Relaxed structures: C2/m Ta2Te3(20-1) on Fm-3m RbCl(100)

4 cells of Ta2Te3(20-1) on 7 of RbCl(100), with [1-12] along [01-3]; the film is strained by +4.8% and −0.8% in the plane and −2.0% along its normal. The learned potential PET-MAD placed the film on the substrate, for up to three pairs of terminations. DFT then relaxed up to 6 Å on each side of the interface, with the rest of the substrate held and the rest of the film rigid, and the same atoms of each slab alone.

The interface (42 Cl, 42 Rb, 32 Ta and 48 Te atoms), relaxed in r2SCAN+rVV10:
164
Lattice="4.634 9.268 0 -13.902 4.634 0 0 0 44.8" pbc="T T F"
Cl -0.005 0.005 6.715
Rb -6.954 2.321 6.717
Rb -2.32 2.321 6.717
Cl -9.273 4.639 6.715
Cl -4.639 4.639 6.715
Cl -0.005 4.639 6.715
Rb -11.588 6.955 6.717
Rb -6.954 6.955 6.717
Rb -2.32 6.955 6.717
Rb 2.314 6.955 6.717
Cl -9.273 9.273 6.715
Cl -4.639 9.273 6.715
Cl -0.005 9.273 6.715
Rb -6.954 11.589 6.717
Cl -6.948 2.325 9.965
Cl -2.314 2.325 9.965
Rb -13.894 4.642 9.975
Rb -9.26 4.642 9.975
Rb -4.626 4.642 9.975
Rb 0.008 4.642 9.975
Cl -11.582 6.958 9.965
Cl -6.948 6.958 9.965
Cl -2.314 6.958 9.965
Cl 2.32 6.958 9.965
Rb -9.26 9.276 9.975
Rb -4.626 9.276 9.975
Rb 0.008 9.276 9.975
Cl -6.948 11.592 9.965
Cl 0 0 13.26
Rb -6.951 2.317 13.26
Rb -2.317 2.317 13.26
Cl -9.268 4.634 13.26
Cl -4.634 4.634 13.26
Cl 0 4.634 13.26
Rb -11.585 6.951 13.26
Rb -6.951 6.951 13.26
Rb -2.317 6.951 13.26
Rb 2.317 6.951 13.26
Cl -9.268 9.268 13.26
Cl -4.634 9.268 13.26
Cl 0 9.268 13.26
Rb -6.951 11.585 13.26
Rb 0 0 16.537
Cl -6.951 2.317 16.537
Cl -2.317 2.317 16.537
Rb -9.268 4.634 16.537
Rb -4.634 4.634 16.537
Rb 0 4.634 16.537
Cl -11.585 6.951 16.537
Cl -6.951 6.951 16.537
Cl -2.317 6.951 16.537
Cl 2.317 6.951 16.537
Rb -9.268 9.268 16.537
Rb -4.634 9.268 16.537
Rb 0 9.268 16.537
Cl -6.951 11.585 16.537
Cl -0.01 0.013 19.835
Cl 0.004 4.625 19.835
Rb -11.587 6.949 19.832
Rb -6.936 6.941 19.801
Rb -2.307 6.942 19.782
Rb 2.307 6.957 19.764
Cl -9.255 9.268 19.767
Cl -4.629 9.288 19.753
Cl -0.013 9.293 19.801
Rb -6.959 11.616 19.802
Rb -6.949 2.346 19.853
Rb -2.315 2.328 19.858
Cl -9.263 4.644 19.86
Cl -4.628 4.632 19.866
Cl 2.308 6.973 22.941
Rb -4.649 9.316 22.919
Cl -6.921 6.975 23.05
Cl -2.29 6.952 22.989
Rb -9.249 9.23 22.954
Rb -0.015 9.309 23.027
Rb -0.01 0.011 23.113
Rb 0.003 4.63 23.129
Cl -11.585 6.95 23.107
Cl -6.956 11.645 23.055
Cl -6.96 2.341 23.201
Cl -2.329 2.316 23.18
Rb -9.257 4.688 23.162
Rb -4.614 4.662 23.186
Te 0.33 7.278 26.14
Te -3.155 8.448 26.149
Te -6.642 9.599 26.147
Te -10.098 10.781 26.148
Te 1.118 3.534 26.841
Te -2.339 4.745 26.83
Te -5.833 5.848 26.844
Te -9.287 7.062 26.829
Te -1.587 0.861 26.887
Te -5.066 2.014 26.875
Te -8.543 3.164 26.884
Te -12.017 4.33 26.878
Ta 2.349 7.563 28.055
Ta -1.138 8.732 28.05
Ta -4.619 9.882 28.067
Ta -8.08 11.047 28.075
Ta -0.099 5.726 28.387
Ta -3.644 6.912 28.39
Ta -7.039 8.045 28.396
Ta -10.59 9.228 28.39
Ta -1.011 2.907 28.69
Ta -4.395 4.034 28.687
Ta -7.967 5.221 28.688
Ta -11.348 6.351 28.686
Ta 1.19 10.344 28.977
Ta -2.282 11.493 28.97
Ta -5.765 12.661 28.978
Ta -9.232 13.807 28.98
Te 0.492 7.806 30.132
Te -2.976 8.967 30.141
Te -9.933 11.281 30.148
Te 1.242 3.888 30.231
Te -2.216 5.095 30.229
Te -5.711 6.199 30.233
Te -9.169 7.408 30.229
Te -6.457 10.121 30.155
Te -1.431 1.321 30.908
Te -4.906 2.48 30.908
Te -8.382 3.639 30.908
Te -11.857 4.797 30.908
Te 1.929 6.341 33.297
Te -1.547 7.5 33.297
Te -5.022 8.658 33.297
Te -8.498 9.816 33.297
Te -0.748 3.718 33.984
Te -4.223 4.877 33.984
Te -7.699 6.035 33.984
Te -11.175 7.194 33.984
Te 1.194 10.277 34.087
Te -2.282 11.435 34.087
Te -5.757 12.594 34.087
Te -9.233 13.752 34.087
Ta 0.481 7.785 35.222
Ta -2.995 8.943 35.222
Ta -6.47 10.102 35.222
Ta -9.946 11.26 35.222
Ta 1.495 4.732 35.5
Ta -1.98 5.89 35.5
Ta -5.456 7.049 35.5
Ta -8.931 8.207 35.5
Ta 0.621 1.937 35.849
Ta -2.854 3.095 35.849
Ta -6.33 4.254 35.849
Ta -9.805 5.412 35.849
Ta 2.803 9.307 36.182
Ta -0.673 10.465 36.182
Ta -4.148 11.624 36.182
Ta -7.624 12.782 36.182
Te 2.089 6.8 37.32
Te -1.386 7.959 37.32
Te -4.862 9.117 37.32
Te -8.338 10.276 37.32
Te -0.61 4.105 37.364
Te -4.086 5.264 37.364
Te -7.561 6.422 37.364
Te -11.037 7.581 37.364
Te -3.265 1.523 38.091
Te -6.741 2.681 38.091
Te -10.216 3.84 38.091
Te -13.692 4.998 38.091

The strained slab of C2/m Ta2Te3(20-1) alone (32 Ta and 48 Te atoms), relaxed in r2SCAN+rVV10:
80
Lattice="4.634 9.268 0 -13.902 4.634 0 0 0 25.6" pbc="T T F"
Te 0.34 7.277 6.824
Te -3.139 8.433 6.819
Te -6.611 9.594 6.824
Te -10.091 10.75 6.819
Te 1.128 3.508 7.545
Te -2.319 4.745 7.536
Te -5.823 5.825 7.545
Te -9.27 7.062 7.536
Te -1.571 0.854 7.597
Te -5.05 2.009 7.589
Te -8.522 3.171 7.597
Te -12.001 4.326 7.589
Ta 2.364 7.549 8.749
Ta -4.587 9.866 8.749
Ta -1.123 8.72 8.751
Ta -8.074 11.037 8.751
Ta -0.056 5.716 9.077
Ta -3.646 6.913 9.082
Ta -7.007 8.033 9.077
Ta -10.597 9.23 9.082
Ta -1.013 2.91 9.4
Ta -4.362 4.026 9.395
Ta -7.963 5.227 9.4
Ta -11.313 6.343 9.395
Ta 1.202 10.333 9.681
Ta -2.268 11.476 9.678
Ta -5.749 12.65 9.681
Ta -9.219 13.793 9.678
Te 0.51 7.795 10.831
Te -2.961 8.956 10.84
Te -6.441 10.112 10.831
Te -9.912 11.273 10.841
Te 1.255 3.872 10.932
Te -2.193 5.104 10.927
Te -5.696 6.189 10.932
Te -9.144 7.421 10.927
Te -1.415 1.312 11.61
Te -4.891 2.471 11.61
Te -8.366 3.629 11.61
Te -11.842 4.788 11.61
Te 1.945 6.332 13.999
Te -1.531 7.49 13.999
Te -5.006 8.649 13.999
Te -8.482 9.807 13.999
Te -0.732 3.709 14.687
Te -4.208 4.868 14.687
Te -7.683 6.026 14.687
Te -11.159 7.185 14.687
Te 1.21 10.268 14.789
Te -2.266 11.426 14.789
Te -5.741 12.585 14.789
Te -9.217 13.743 14.789
Ta 0.497 7.775 15.924
Ta -2.979 8.934 15.924
Ta -6.454 10.092 15.924
Ta -9.93 11.251 15.924
Ta 1.511 4.722 16.203
Ta -1.964 5.881 16.203
Ta -5.44 7.039 16.203
Ta -8.915 8.198 16.203
Ta 0.637 1.927 16.552
Ta -2.839 3.086 16.552
Ta -6.314 4.245 16.552
Ta -9.79 5.403 16.552
Ta 2.819 9.297 16.884
Ta -0.657 10.456 16.884
Ta -4.132 11.614 16.884
Ta -7.608 12.773 16.884
Te 2.105 6.791 18.023
Te -1.371 7.95 18.023
Te -4.846 9.108 18.023
Te -8.322 10.267 18.023
Te -0.594 4.096 18.066
Te -4.07 5.255 18.066
Te -7.545 6.413 18.066
Te -11.021 7.572 18.066
Te -3.25 1.513 18.793
Te -6.725 2.672 18.793
Te -10.201 3.83 18.793
Te -13.676 4.989 18.793
